Relaxed surfaces of TiTa3Si2 (Cmmm)

Miller indices refer to the conventional cell with roughly a = 5.0 Å, b = 8.6 Å, c = 8.7 Å. A slab's termination, or an adsorbate's site, needn't be the most stable one. Unless it was free, the lattice is the bulk crystal's, which may come from another functional.

A (001) slab (8 Si, 12 Ta and 4 Ti atoms), relaxed in PBEsol with the first 12 atoms held:
24
Lattice="4.9953 0 0 -2.4792 4.3366 0 0 0 30.8474" pbc="T T F"
Ta 0 0 11.773
Si 2.498 0 12.593
Si -1.24 2.168 12.593
Ta 1.258 2.168 13.331
Ti 3.797 0.695 14.726
Ti -1.281 3.641 14.726
Ta 1.258 2.168 16.121
Si 2.498 0 16.859
Si -1.24 2.168 16.859
Ta 0 0 17.679
Ta 2.482 1.458 19.062
Ta 0.034 2.878 19.062
Ta 1.258 2.168 7.79
Si 2.498 0 8.061
Si -1.24 2.168 8.061
Ta 0 0 9.068
Ta 2.48 1.459 10.356
Ta 0.036 2.877 10.356
Ta 0 0 20.464
Si 2.498 0 21.248
Si -1.24 2.168 21.248
Ta 1.258 2.168 22.119
Ti 3.821 0.681 23.254
Ti -1.305 3.655 23.254

A (110) slab (12 Si, 18 Ta and 6 Ti atoms), relaxed in PBEsol with the first 12 atoms held:
36
Lattice="4.9953 0 0 0 8.6714 0 0 0 27.1467" pbc="T T F"
Ta 2.482 4.336 11.787
Ta 1.258 1.395 12.496
Si 3.756 2.133 12.496
Si 3.756 6.538 12.496
Ta 1.258 7.276 12.496
Ta 0.034 4.336 13.206
Ti 3.715 0 13.969
Si 0.018 2.133 14.665
Ta 2.516 2.953 14.665
Ta 2.516 5.719 14.665
Si 0.018 6.538 14.665
Ti 1.318 0 15.36
Si 1.346 2.108 7.944
Ta 4.984 4.336 7.874
Si 1.346 6.563 7.944
Ta 3.881 1.391 8.329
Ta 3.881 7.28 8.329
Ta 2.493 4.336 8.876
Ti 1.223 0 9.465
Si 2.483 2.12 10.324
Ta 0.015 2.912 10.299
Ta 0.015 5.759 10.299
Si 2.483 6.552 10.324
Ti 3.844 0 11.016
Ta 4.947 4.336 16.125
Si 1.292 2.154 16.826
Si 1.292 6.518 16.826
Ta 3.762 1.421 16.86
Ta 3.762 7.25 16.86
Ta 2.524 4.336 17.693
Ti 1.295 0 18.241
Ta 4.894 2.961 18.83
Ta 4.894 5.71 18.83
Si 2.439 2.164 19.202
Si 2.439 6.508 19.202
Ti 3.82 0 19.308

A (111) slab (12 Si, 18 Ta and 6 Ti atoms), relaxed in PBEsol:
36
Lattice="4.9953 0 0 2.4792 9.6953 0 0 0 25.292" pbc="T T F"
Ti 1.437 1.581 7.621
Si 4.984 3.799 7.634
Ta 4.971 6.365 7.687
Si 3.732 8.736 7.658
Ta 2.498 4.579 8.241
Ta 6.234 9.407 8.259
Ta 2.484 7.046 9.325
Ta 3.749 2.192 9.384
Si 1.239 2.894 9.733
Si 4.966 7.803 9.781
Ti 1.209 0.316 10.071
Ta 4.961 5.15 10.067
Ta 2.531 4.538 11.333
Ti 6.295 9.397 11.317
Si 2.503 1.916 11.657
Si 6.24 6.82 11.673
Ta 5.002 2.64 12.032
Ta 3.739 7.478 12.035
Ta 1.256 0.278 13.257
Ta 4.988 5.115 13.26
Si 3.75 0.936 13.619
Si 2.492 5.84 13.635
Ta 2.464 3.217 13.959
Ti 6.175 8.053 13.975
Ta 5.03 2.606 15.225
Ti 3.786 7.439 15.221
Si 2.509 9.648 15.511
Si 3.756 4.862 15.559
Ta 6.242 5.563 15.908
Ta 2.511 0.709 15.967
Ta 6.235 8.044 17.033
Ta 2.498 3.177 17.051
Ta 5.02 1.39 17.605
Si 3.742 8.715 17.634
Si 5.007 3.957 17.658
Ti 3.558 6.175 17.671

A (131) slab (20 Si, 30 Ta and 10 Ti atoms), relaxed in PBEsol:
60
Lattice="8.6733 0 0 4.326 9.0239 0 0 0 25.7192" pbc="T T F"
Si 6.399 0.372 7.372
Si 4.239 4.866 7.371
Ta 2.229 1.14 7.883
Ta 8.712 5.682 7.903
Ti 7.967 2.423 8.114
Ti 4.971 2.339 8.242
Ta 5.769 6.932 8.17
Ta 11.466 6.879 8.162
Si 8.619 0.008 8.443
Si 6.454 4.456 8.381
Ta 2.168 3.815 8.489
Ta 8.638 8.326 8.488
Si 8.644 4.095 9.875
Si 6.452 8.675 9.916
Ta 6.515 0.398 10.059
Ta 4.36 4.91 10.058
Ti 3.597 1.719 10.426
Ta 10.123 6.231 10.435
Ti 9.32 1.667 10.472
Ta 7.154 6.155 10.453
Ta 6.472 3.08 10.788
Ta 4.278 7.585 10.8
Si 2.143 3.776 11.061
Si 8.64 8.337 11.083
Si 4.327 3.431 12.262
Si 10.822 8.021 12.287
Ta 8.636 4.23 12.483
Ta 6.473 8.728 12.498
Ti 7.971 1.062 12.796
Ta 5.772 5.559 12.82
Ti 5.007 1.012 12.924
Ta 2.859 5.539 12.9
Ta 2.158 2.37 13.222
Ta 8.669 6.868 13.236
Si 6.482 3.077 13.432
Si 4.304 7.667 13.457
Si 8.664 2.761 14.636
Si 6.488 7.322 14.658
Ta 4.353 3.513 14.92
Ta 10.832 8.018 14.932
Ti 3.659 0.406 15.247
Ti 0.708 0.355 15.293
Ta 7.181 4.867 15.284
Ta 10.151 4.943 15.266
Ta 6.463 1.676 15.66
Ta 4.271 6.188 15.662
Si 2.179 2.423 15.804
Si 8.66 7.002 15.844
Ta 8.666 2.772 17.231
Ta 6.462 7.282 17.23
Si 4.359 2.065 17.277
Si 10.85 6.641 17.338
Ta 2.862 4.166 17.55
Ti 12.333 8.758 17.477
Ta 5.838 4.219 17.557
Ti 9.337 8.675 17.606
Ta 2.076 0.934 17.836
Ta 8.592 5.416 17.817
Si 6.579 1.702 18.348
Si 4.392 6.232 18.348

A (010) slab (12 Si, 18 Ta and 6 Ti atoms), relaxed in PBEsol with the first 12 atoms held:
36
Lattice="5.0136 0 0 0 8.6714 0 0 0 26.4766" pbc="T T F"
Ti 2.507 0 11.771
Ta 0 4.336 11.8
Si 1.253 2.133 12.545
Si 3.76 2.133 12.545
Si 1.253 6.538 12.545
Si 3.76 6.538 12.545
Ti 0 0 13.32
Ta 2.507 4.336 13.291
Ta 2.507 1.395 14.706
Ta 0 2.953 14.706
Ta 0 5.719 14.706
Ta 2.507 7.276 14.706
Ti 0 0 7.681
Ta 2.507 4.336 7.77
Si 1.261 2.131 8.13
Si 3.753 2.131 8.13
Si 1.261 6.541 8.13
Si 3.753 6.541 8.13
Ta 0 4.336 9.037
Ti 2.507 0 9.102
Ta 0 1.394 10.354
Ta 2.507 2.943 10.36
Ta 2.507 5.728 10.36
Ta 0 7.278 10.354
Ti 0 0 16.118
Ta 2.507 4.336 16.128
Si 1.253 2.133 16.847
Si 3.761 2.133 16.847
Si 1.253 6.539 16.847
Si 3.761 6.539 16.847
Ti 2.507 0 17.804
Ta 0 4.336 17.784
Ta 0 1.399 18.909
Ta 2.507 2.974 18.889
Ta 2.507 5.697 18.889
Ta 0 7.272 18.909

A (112) slab (16 Si, 24 Ta and 8 Ti atoms), relaxed in PBEsol:
48
Lattice="4.9953 0 0 -0.0368 12.2645 0 0 0 27.2131" pbc="T T F"
Si 4.926 10.709 7.36
Ta 0.055 0.881 8.156
Ta 2.509 11.245 8.168
Ta 3.718 8.674 8.601
Ti 1.145 6.524 8.705
Si 3.717 3.13 8.836
Si 1.208 9.105 8.762
Ta 1.212 3.641 9.601
Ti 3.743 5.595 9.572
Ta 2.483 1.004 9.913
Ta 4.949 11.165 10.026
Si 2.46 7.637 10.541
Si 4.971 1.576 10.584
Ta 2.468 10.213 10.99
Ta -0.012 8.257 11.064
Ta 1.239 5.555 11.518
Ti 3.68 3.577 11.569
Si 1.244 0.029 12.068
Si 3.737 6.126 12.07
Ta 3.74 0.56 12.623
Ti 1.301 2.58 12.572
Ta 2.429 8.169 13.111
Ta 4.945 10.182 13.05
Si -0.009 4.57 13.604
Si 2.451 10.761 13.609
Ta 0.014 7.162 14.102
Ta 2.492 5.149 14.163
Ti 1.178 0.487 14.641
Ta 3.735 2.506 14.59
Si 1.235 3.038 15.145
Si 3.701 9.205 15.143
Ti 3.757 11.754 15.644
Ta 1.204 9.777 15.695
Ta 2.454 7.074 16.149
Ta 4.969 5.119 16.223
Si 2.503 1.49 16.629
Si -0.018 7.694 16.672
Ta 2.489 4.167 17.187
Ta -0.004 2.063 17.301
Ti 3.695 9.736 17.641
Ta 1.23 11.69 17.613
Si 3.72 12.201 18.377
Si 1.235 6.226 18.451
Ti 1.298 8.807 18.508
Ta 3.719 6.658 18.612
Ta 4.929 4.086 19.045
Ta 2.425 2.186 19.057
Si 2.511 4.622 19.853

A (113) slab (20 Si, 30 Ta and 10 Ti atoms), relaxed in PBEsol:
60
Lattice="4.9953 0 0 2.4425 15.6348 0 0 0 25.7805" pbc="T T F"
Si 4.976 0.065 7.367
Si 6.177 7.882 7.43
Ta 2.437 3.519 7.89
Ti 3.631 11.297 7.854
Ta 4.962 5.52 8.144
Ta 2.535 0.468 8.199
Ta 6.2 13.433 8.183
Ta 3.767 8.251 8.257
Si 2.448 6.042 8.448
Si 3.689 13.837 8.407
Ta 4.979 2.407 8.512
Ti 6.211 10.195 8.52
Si 4.949 12.012 9.871
Si 3.722 4.25 9.963
Ti 6.164 7.753 10.101
Ta 7.415 15.583 10.066
Ta 2.507 1.972 10.422
Ta 3.716 9.783 10.443
Ta 1.241 4.705 10.509
Ta 2.477 12.52 10.496
Ti 3.733 6.65 10.813
Ta 4.946 14.442 10.821
Si 5 2.438 11.117
Si 6.214 10.215 11.08
Si 1.246 0.612 12.318
Si 2.468 8.39 12.282
Ti 3.666 4.18 12.522
Ta 4.905 12.023 12.503
Ta 2.431 13.994 12.816
Ta 3.745 1.031 12.925
Ta 1.213 6.186 12.856
Ta 4.97 8.858 12.964
Ti 1.293 3.037 13.259
Ta 2.496 10.829 13.277
Si 3.712 6.605 13.462
Si 4.933 14.461 13.498
Si 4.953 4.78 14.663
Si 6.183 12.637 14.701
Ti 1.226 0.567 14.968
Ta 2.455 8.41 14.96
Ta 3.717 2.512 15.271
Ta 4.924 10.332 15.285
Ta 3.685 13.069 15.338
Ta 2.452 5.245 15.358
Ta 4.981 7.269 15.715
Ti 6.232 15.099 15.68
Si 1.237 2.967 15.817
Si 2.452 10.84 15.91
Si 2.51 1.175 17.332
Ta 4.975 4.81 17.268
Ti 6.185 12.656 17.261
Si 3.712 9.015 17.373
Ta 3.634 14.601 17.524
Ta 4.991 1.697 17.637
Ta 2.424 6.749 17.582
Ta 6.197 9.419 17.597
Ta 2.522 3.698 17.89
Ti 3.77 11.555 17.926
Si 4.978 7.152 18.414
Si 6.219 14.97 18.351

A (130) slab (20 Si, 30 Ta and 10 Ti atoms), relaxed in PBEsol with the first 24 atoms held:
60
Lattice="8.6733 0 0 0 8.6714 0 0 0 26.2089" pbc="T T F"
Si 8.663 2.133 11.244
Ta 4.326 2.953 11.244
Ta 1.448 4.336 11.222
Ta 4.326 5.719 11.244
Si 8.663 6.538 11.244
Ta 7.204 4.336 11.266
Ti 3.636 0 12.445
Ti 0.69 0 12.54
Ta 6.5 1.395 12.493
Si 2.163 2.133 12.493
Si 2.163 6.538 12.493
Ta 6.5 7.276 12.493
Si 4.337 2.133 13.741
Ta 0 2.953 13.741
Ta 5.795 4.336 13.719
Ta 0 5.719 13.741
Si 4.337 6.538 13.741
Ta 2.878 4.336 13.764
Ti 7.983 0 14.943
Ti 5.037 0 15.038
Ta 2.174 1.395 14.99
Si 6.51 2.133 14.99
Si 6.51 6.538 14.99
Ta 2.174 7.276 14.99
Si 2.057 2.127 7.401
Si 2.057 6.544 7.401
Ti 3.606 0 7.612
Ti 0.665 0 7.701
Ta 6.627 1.267 7.681
Ta 6.627 7.405 7.681
Si 4.314 2.237 8.585
Si 4.314 6.434 8.585
Ta 8.656 2.882 8.779
Ta 2.718 4.336 8.774
Ta 5.884 4.336 8.798
Ta 8.656 5.79 8.779
Ti 4.957 0 10.02
Ti 7.943 0 9.985
Ta 2.205 1.382 9.974
Si 6.456 2.127 10.03
Si 6.456 6.544 10.03
Ta 2.205 7.29 9.974
Si 0.034 2.135 16.219
Ta 1.514 4.336 16.213
Ta 7.199 4.336 16.235
Si 0.034 6.536 16.219
Ta 4.302 2.953 16.254
Ta 4.302 5.718 16.254
Ti 3.795 0 17.392
Ti 0.575 0 17.527
Ta 6.501 1.475 17.473
Ta 6.501 7.196 17.473
Si 2.189 2.048 17.657
Si 2.189 6.624 17.657
Ta 8.583 3.078 18.57
Ta 2.901 4.336 18.608
Ta 5.848 4.336 18.604
Ta 8.583 5.593 18.57
Si 4.425 2.187 18.834
Si 4.425 6.484 18.834

A (201) slab (20 Si, 30 Ta and 10 Ti atoms), relaxed in PBEsol with the first 21 atoms held:
60
Lattice="8.6414 0 0 4.3207 9.0265 0 0 0 26.7326" pbc="T T F"
Ti 7.256 8.33 11.446
Ti 10.027 8.33 11.446
Ta 8.641 0.644 11.834
Si 6.481 5.933 12.058
Si 10.802 5.933 12.058
Ta 4.321 2.14 12.266
Ta 7.227 3.469 12.651
Ta 10.056 3.469 12.651
Ta 4.321 4.798 13.035
Si 2.16 1.005 13.243
Si 6.481 1.005 13.243
Ta 8.641 6.294 13.467
Ti 5.706 7.634 13.855
Ti 11.577 7.634 13.855
Ta 8.641 8.975 14.242
Si 6.481 5.236 14.466
Si 10.802 5.236 14.466
Ta 8.641 1.444 14.675
Ta 2.906 2.773 15.059
Ta 5.735 2.773 15.059
Ta 8.641 4.101 15.443
Ta 4.321 3.729 7.823
Ta 7.22 4.848 8.022
Ta 10.063 4.848 8.022
Si 2.16 2.356 8.267
Si 6.481 2.356 8.267
Ta 4.321 6.238 8.317
Ta 8.641 7.607 8.787
Ti 5.702 8.988 9.138
Ti 11.581 8.988 9.138
Ta 4.321 1.312 9.438
Ta 8.641 2.789 9.691
Si 6.475 6.644 9.657
Si 10.808 6.644 9.657
Ta 2.891 4.156 10.251
Ta 5.75 4.156 10.251
Ta 8.641 5.467 10.662
Si 2.147 1.714 10.81
Si 6.495 1.714 10.81
Ta 4.321 6.984 11.086
Si 2.147 0.302 15.672
Si 6.494 0.302 15.672
Ta 4.321 5.652 15.88
Ti 7.26 6.953 16.291
Ti 10.023 6.953 16.291
Si 6.479 4.547 16.841
Si 10.804 4.547 16.841
Ta 4.321 8.337 16.79
Ta 4.321 0.735 17.075
Ta 1.413 2.112 17.428
Ta 7.228 2.112 17.428
Ta 4.321 3.458 17.825
Ta 8.641 4.809 18.22
Si 6.462 8.728 18.236
Si 10.821 8.728 18.236
Ti 5.726 6.3 18.485
Ti 11.557 6.3 18.485
Ta 8.641 7.468 18.641
Si 2.195 3.913 19.191
Si 6.447 3.913 19.191

A (100) slab (20 Si, 30 Ta and 10 Ti atoms), relaxed in PBEsol:
60
Lattice="8.6414 0 0 0 8.6714 0 0 0 27.4341" pbc="T T F"
Si 2.176 2.166 7.568
Si 6.465 2.166 7.568
Ta 0 1.378 8.764
Ta 4.321 3.001 8.773
Ta 1.387 4.354 8.793
Ta 7.254 4.354 8.793
Ta 4.321 5.73 8.806
Ta 0 7.254 8.832
Ti 2.932 8.653 8.779
Ti 5.71 8.653 8.779
Si 2.165 6.532 9.921
Si 6.477 6.532 9.921
Si 2.164 2.127 9.967
Si 6.477 2.127 9.967
Ta 4.321 1.399 11.21
Ta 0 2.936 11.194
Ta 2.899 4.336 11.216
Ta 5.743 4.336 11.216
Ta 0 5.752 11.215
Ta 4.321 7.251 11.208
Ti 1.385 8.662 11.197
Ti 7.257 8.662 11.197
Si 2.155 2.128 12.469
Si 6.486 2.128 12.469
Si 2.161 6.541 12.46
Si 6.48 6.541 12.46
Ti 2.947 0 13.717
Ti 5.694 0 13.717
Ta 0 1.386 13.721
Ta 4.321 2.956 13.714
Ta 1.401 4.336 13.717
Ta 7.24 4.336 13.717
Ta 4.321 5.715 13.72
Ta 0 7.286 13.713
Si 2.161 2.131 14.974
Si 6.48 2.131 14.974
Si 2.155 6.543 14.965
Si 6.486 6.543 14.965
Ti 1.385 0.009 16.237
Ti 7.257 0.009 16.237
Ta 4.321 1.421 16.226
Ta 0 2.919 16.219
Ta 2.899 4.335 16.218
Ta 5.743 4.335 16.218
Ta 0 5.736 16.24
Ta 4.321 7.272 16.224
Si 2.165 2.139 17.513
Si 6.477 2.139 17.513
Si 2.164 6.544 17.467
Si 6.477 6.544 17.467
Ta 0 1.417 18.602
Ta 4.321 2.941 18.628
Ta 1.387 4.318 18.641
Ta 7.254 4.318 18.641
Ti 2.932 0.019 18.656
Ti 5.71 0.019 18.656
Ta 4.321 5.671 18.661
Ta 0 7.293 18.67
Si 2.176 6.505 19.866
Si 6.465 6.505 19.866

A (130) slab (40 Si, 60 Ta and 20 Ti atoms), relaxed in PBEsol:
120
Lattice="8.6733 0 0 0 17.3427 0 0 0 27.4326" pbc="T T F"
Si 8.581 10.848 7.419
Si 8.581 15.166 7.419
Ta 1.427 13.007 7.621
Ta 4.42 11.762 7.679
Ta 7.168 13.007 7.659
Ta 4.42 14.252 7.679
Si 2.087 2.102 8.583
Si 2.087 6.569 8.583
Si 2.141 10.747 8.555
Si 2.141 15.267 8.555
Ti 3.671 8.714 8.783
Ta 6.521 10.149 8.803
Ta 6.521 15.865 8.803
Ti 3.671 17.3 8.783
Ta 6.634 1.273 8.879
Ta 6.634 7.398 8.879
Ti 0.659 8.677 8.915
Ti 0.659 17.337 8.915
Si 4.339 2.224 9.73
Si 4.339 6.447 9.73
Ta 0.009 2.873 9.946
Ta 2.754 4.336 9.924
Ta 0.009 5.798 9.946
Ta 5.89 4.336 9.984
Si 4.313 10.828 10.045
Ta 0.037 11.626 10.002
Ta 2.818 13.007 10.04
Ta 5.824 13.007 10.03
Ta 0.037 14.389 10.002
Si 4.313 15.186 10.045
Ti 7.962 0 11.183
Ti 5.014 0.063 11.233
Ta 2.235 1.372 11.152
Si 6.503 2.146 11.221
Si 6.503 6.525 11.221
Ta 2.235 7.299 11.152
Ti 5.014 8.609 11.233
Ti 7.962 8.671 11.183
Ta 2.159 10.075 11.208
Ta 2.159 15.939 11.208
Si 6.499 10.809 11.287
Si 6.499 15.205 11.287
Si 0.042 2.122 12.426
Ta 4.331 2.951 12.388
Ta 1.506 4.336 12.35
Ta 4.331 5.72 12.388
Si 0.042 6.549 12.426
Ta 7.245 4.336 12.472
Si 0.013 10.805 12.521
Ta 4.33 11.639 12.537
Ta 1.475 13.007 12.492
Ta 4.33 14.375 12.537
Si 0.013 15.209 12.521
Ta 7.243 13.007 12.566
Ti 3.668 8.686 13.642
Ti 3.668 17.328 13.642
Ta 6.533 1.387 13.68
Si 2.2 2.12 13.674
Si 2.2 6.551 13.674
Ta 6.533 7.284 13.68
Ti 0.701 0.014 13.791
Ti 0.701 8.657 13.791
Ta 6.508 10.059 13.753
Si 2.169 10.791 13.759
Si 2.169 15.223 13.759
Ta 6.508 15.955 13.753
Si 4.356 2.134 14.911
Ta 0.038 2.968 14.895
Ta 2.894 4.336 14.941
Ta 5.799 4.336 14.866
Ta 0.038 5.704 14.895
Si 4.356 6.538 14.911
Si 4.327 10.793 15.006
Ta 0.038 11.623 15.044
Ta 5.796 13.007 14.96
Ta 0.038 14.391 15.044
Si 4.327 15.221 15.006
Ta 2.862 13.007 15.082
Si 6.542 2.138 16.146
Si 6.542 6.534 16.146
Ti 5.079 0 16.25
Ta 2.209 1.403 16.225
Ta 2.209 7.268 16.225
Ti 5.079 8.672 16.25
Ti 8.028 8.734 16.2
Si 6.538 10.818 16.211
Si 6.538 15.196 16.211
Ti 8.028 17.28 16.2
Ta 2.133 10.043 16.28
Ta 2.133 15.971 16.28
Si 0.056 2.157 17.388
Ta 4.331 2.954 17.431
Ta 1.551 4.336 17.393
Ta 7.218 4.336 17.403
Ta 4.331 5.717 17.431
Si 0.056 6.514 17.388
Ta 7.151 13.007 17.448
Ta 4.36 11.545 17.487
Ta 1.614 13.007 17.508
Ta 4.36 14.469 17.487
Si 0.029 10.896 17.703
Si 0.029 15.118 17.703
Ti 3.71 0.005 18.518
Ti 3.71 8.666 18.518
Ti 0.698 0.043 18.65
Ta 6.52 1.478 18.63
Ta 6.52 7.194 18.63
Ti 0.698 8.629 18.65
Ta 6.408 9.944 18.554
Ta 6.408 16.07 18.554
Si 2.282 10.773 18.849
Si 2.282 15.241 18.849
Si 2.227 2.075 18.878
Si 2.227 6.596 18.878
Ta 8.622 3.091 19.753
Ta 2.942 4.336 19.811
Ta 5.874 4.336 19.773
Ta 8.622 5.581 19.753
Si 4.461 2.177 20.013
Si 4.461 6.495 20.013
